Relaxed point defects in SnSe (P213)

Each is one defect in a periodic cell, named by the atoms that it adds and removes. Nearby atoms may have rearranged, and its site needn't be the most stable one. Unless it was free, the lattice is the bulk crystal's, which may come from another functional.

One interstitial H atom (HSe32Sn32, charge +1), loosely relaxed in r2SCAN+rVV10:
65
Lattice="12.1021 0 0 0 12.1021 0 0 0 12.1021" pbc="T T T"
Se 9.734 0.664 0.035
Se 3.665 5.394 0.01
Se 9.735 6.738 0.047
Sn 3.398 8.72 0.152
Sn 3.291 2.686 0.289
Sn 6.372 11.787 0.338
Sn 0.383 0.366 0.386
Se 6.022 2.41 0.684
Se 0.01 9.725 0.677
Se 0.693 6.038 2.422
Se 6.738 6.046 2.362
Se 9.669 3.624 2.481
Se 8.576 9.603 2.543
Sn 5.948 8.694 2.638
Sn 0.28 3.303 2.674
Sn 3.417 6.134 2.693
Sn 9.439 6.323 2.764
Sn 2.685 0.265 3.287
Sn 8.737 0.157 3.37
Sn 6.146 2.682 3.411
Sn 11.882 9.347 3.39
Se 3.514 3.505 3.52
Se 2.476 9.654 3.614
Se 5.394 0.012 3.662
Se 11.448 12.086 3.656
Se 0.046 3.656 5.398
Se 6.139 8.455 5.354
Sn 8.89 8.775 5.517
Sn 5.749 5.74 5.714
Sn 11.749 6.379 5.697
Sn 8.721 2.645 5.934
Se 2.414 0.676 6.028
Se 8.464 11.427 6.022
Se 8.459 5.353 6.147
Se 2.367 6.728 6.08
Sn 2.714 3.394 6.161
Sn 2.737 9.442 6.321
Sn 11.789 0.354 6.38
Sn 5.72 11.74 6.385
Se 6.075 2.369 6.723
Se 0.017 9.719 6.743
Se 8.266 8.304 8.283
Se 5.357 6.151 8.43
Se 11.429 6.079 8.458
Se 9.615 2.552 8.563
Sn 0.145 3.423 8.718
Sn 2.654 5.933 8.725
Sn 5.49 8.901 8.788
Sn 8.791 5.539 8.893
H 9.152 9.134 9.132
Sn 3.377 11.873 9.334
Sn 6.309 2.746 9.44
Sn 12.043 9.487 9.46
Sn 9.472 12.071 9.48
Se 2.537 8.576 9.606
Se 0.675 0.025 9.734
Se 6.754 0.028 9.703
Se 3.605 2.457 9.673
Se 12.059 3.63 11.44
Se 6.046 8.462 11.426
Sn 6.389 5.708 11.729
Sn 0.361 6.344 11.791
Sn 9.321 3.369 11.89
Sn 9.475 9.451 12.049
Se 3.65 11.441 12.074

One interstitial H atom (HSe32Sn32, charge -1), relaxed in r2SCAN+rVV10:
65
Lattice="12.1021 0 0 0 12.1021 0 0 0 12.1021" pbc="T T T"
Se 9.733 0.721 0.014
Se 9.726 6.794 0.026
Se 3.658 5.379 0.117
Sn 3.234 8.628 0.091
Se 3.659 11.419 0.064
Sn 0.379 0.382 0.319
Sn 3.306 2.646 0.34
Sn 6.385 11.762 0.361
Se 0.016 9.765 0.626
Se 6.038 2.384 0.737
H 4.19 7.895 1.885
Se 0.703 6.136 2.392
Se 6.731 6.155 2.388
Se 9.663 3.681 2.477
Sn 5.964 8.84 2.549
Sn 0.283 3.389 2.64
Se 8.796 9.633 2.558
Sn 3.497 6.131 2.803
Sn 9.455 6.39 2.759
Sn 8.787 0.133 3.344
Sn 2.71 0.235 3.287
Sn 11.856 9.35 3.348
Sn 6.131 2.607 3.489
Se 11.497 0.032 3.65
Se 3.496 3.285 3.578
Se 2.464 9.628 3.584
Se 5.423 12.056 3.711
Se 5.972 8.445 5.345
Se 0.041 3.632 5.372
Sn 5.689 5.718 5.696
Sn 11.725 6.353 5.67
Sn 8.719 8.695 5.764
Sn 8.703 2.647 5.972
Se 2.334 6.667 6.042
Se 8.463 11.421 6.021
Se 2.409 0.593 6.072
Se 8.411 5.364 6.115
Sn 2.716 3.306 6.182
Sn 2.759 9.386 6.289
Sn 11.786 0.311 6.379
Sn 5.743 11.723 6.435
Se 12.08 9.684 6.659
Se 6.051 2.37 6.768
Se 5.306 6.057 8.422
Se 11.378 6.078 8.422
Se 8.427 8.524 8.489
Se 9.558 2.55 8.6
Sn 0.078 3.423 8.694
Sn 2.565 5.975 8.698
Sn 5.712 8.791 8.684
Sn 8.668 5.828 8.842
Se 2.474 8.62 9.367
Sn 11.973 9.414 9.376
Sn 3.406 11.828 9.415
Sn 6.276 2.78 9.489
Sn 9.46 12.025 9.458
Se 6.742 0.053 9.737
Se 3.577 2.444 9.725
Se 0.685 12.092 9.695
Se 12.043 3.685 11.417
Se 5.92 8.458 11.423
Sn 6.349 5.763 11.79
Sn 0.342 6.408 11.768
Sn 9.316 3.436 11.879
Sn 9.467 9.539 12.021

One interstitial H atom (HSe64Sn64, atomic moments summing to 0.7 μB), relaxed in r2SCAN+rVV10:
129
Lattice="12.1021 12.1021 0 12.1021 0 -12.1021 0 12.1021 -12.1021" pbc="T T T"
Sn 12.456 12.458 -23.873
Se 18.786 18.193 -21.795
Se 20.821 21.676 -21.643
Sn 15.546 18.193 -21.487
Sn 14.779 12.339 -20.893
Sn 11.873 9.346 -20.83
Se 15.591 15.472 -20.682
Se 11.468 12.105 -20.586
Se 12.117 15.75 -18.809
Se 18.114 20.567 -18.845
Sn 17.819 17.824 -18.473
Sn 23.85 18.488 -18.515
Sn 20.874 20.812 -18.41
Se 8.45 11.437 -18.172
Se 14.502 18.815 -18.151
Se 14.517 12.731 -18.14
Se 20.55 17.482 -18.12
Sn 14.791 15.457 -18.043
Sn 14.834 9.426 -17.909
Sn 17.817 11.748 -17.792
Sn 11.776 12.431 -17.844
Sn 17.815 23.865 -17.814
Se 12.072 9.693 -17.529
Se 18.152 14.494 -17.49
Se 11.432 6.057 -15.758
Se 8.498 8.522 -15.693
Se 11.431 18.159 -15.746
Se 17.482 18.171 -15.739
Se 9.539 14.657 -15.591
Se 21.638 14.66 -15.586
Sn 12.173 15.49 -15.505
Sn 14.743 18.076 -15.478
Sn 17.891 20.912 -15.501
Sn 20.808 17.911 -15.382
Sn 3.388 11.862 -14.855
Se 14.633 8.613 -14.767
Sn 11.991 9.41 -14.789
Sn 15.5 11.835 -14.825
Sn 9.443 12.017 -14.771
Sn 6.279 14.878 -14.756
Sn 18.377 14.869 -14.756
Se 15.667 14.557 -14.554
Se 14.654 20.715 -14.649
Se 6.707 12.132 -14.526
Se 12.764 12.07 -14.511
Se 18.813 12.126 -14.511
Se 12.087 3.655 -12.761
Se 6.042 8.449 -12.766
Se 12.081 15.74 -12.761
Se 18.102 8.452 -12.732
Sn 12.416 6.389 -12.433
Sn 6.371 17.825 -12.434
Sn 18.481 17.814 -12.441
Sn 12.409 18.47 -12.418
Sn 9.341 3.398 -12.332
Sn 9.332 15.501 -12.337
Sn 9.419 9.46 -12.184
Se 15.747 5.405 -12.055
Se 9.69 6.733 -12.071
Sn 15.418 8.666 -12.051
Se 3.637 11.44 -12.114
Se 15.744 11.409 -12.069
Se 9.701 12.779 -12.104
Se 21.814 12.775 -12.105
Se 15.747 17.474 -12.092
Se 9.683 18.84 -12.063
Sn 3.369 8.709 -12.002
Sn 6.369 11.775 -11.794
Sn 18.484 11.767 -11.773
Sn 12.441 12.446 -11.772
Sn 3.288 14.769 -11.833
Sn 15.394 14.752 -11.84
Se 12.138 21.817 -11.462
Se 12.094 9.707 -11.45
Se 6.036 14.502 -11.432
Se 18.145 14.496 -11.439
H 16.209 7.942 -10.141
Se 6.718 6.056 -9.692
Se 12.796 6.091 -9.687
Se 12.757 18.137 -9.684
Se 9.656 3.6 -9.623
Se 9.63 15.703 -9.625
Sn 5.968 8.725 -9.456
Sn 18.112 8.768 -9.501
Se 8.601 9.557 -9.542
Sn 12.371 3.331 -9.443
Sn 3.398 6.134 -9.422
Sn 12.34 15.397 -9.438
Sn 9.445 6.314 -9.332
Sn 9.425 18.418 -9.324
Sn 14.756 12.359 -8.803
Sn 8.736 0.106 -8.736
Sn 6.135 2.678 -8.698
Sn 11.859 9.341 -8.714
Sn 8.702 12.194 -8.722
Sn 6.141 14.729 -8.682
Se 15.59 15.597 -8.597
Se 2.488 9.619 -8.528
Se 14.563 9.651 -8.498
Se 11.433 12.084 -8.474
Se 17.49 12.12 -8.453
Se 5.405 12.069 -8.44
Se 6.056 8.47 -6.707
Se 12.095 15.748 -6.705
Sn 5.734 5.737 -6.363
Sn 11.766 6.385 -6.395
Sn 8.802 8.718 -6.278
Sn 8.725 2.653 -6.13
Se 2.384 6.702 -6.089
Se 14.508 12.772 -6.06
Sn 8.73 14.755 -6.129
Sn 2.673 3.393 -5.955
Se 8.46 5.383 -6.011
Se 8.453 11.44 -6.049
Sn 14.848 9.437 -5.792
Sn 11.777 12.431 -5.739
Se 6.046 2.401 -5.385
Se 12.098 9.7 -5.391
Se 5.372 6.075 -3.629
Se 8.492 8.521 -3.565
Sn 0.07 3.388 -3.403
Sn 2.625 5.969 -3.422
Sn 5.783 8.817 -3.382
Sn 8.706 5.806 -3.27
Sn 12.009 9.423 -2.652
Sn 9.446 12.018 -2.672
Se 3.568 2.478 -2.444
Se 12.76 12.091 -2.411
Sn 9.463 9.472 -0.086
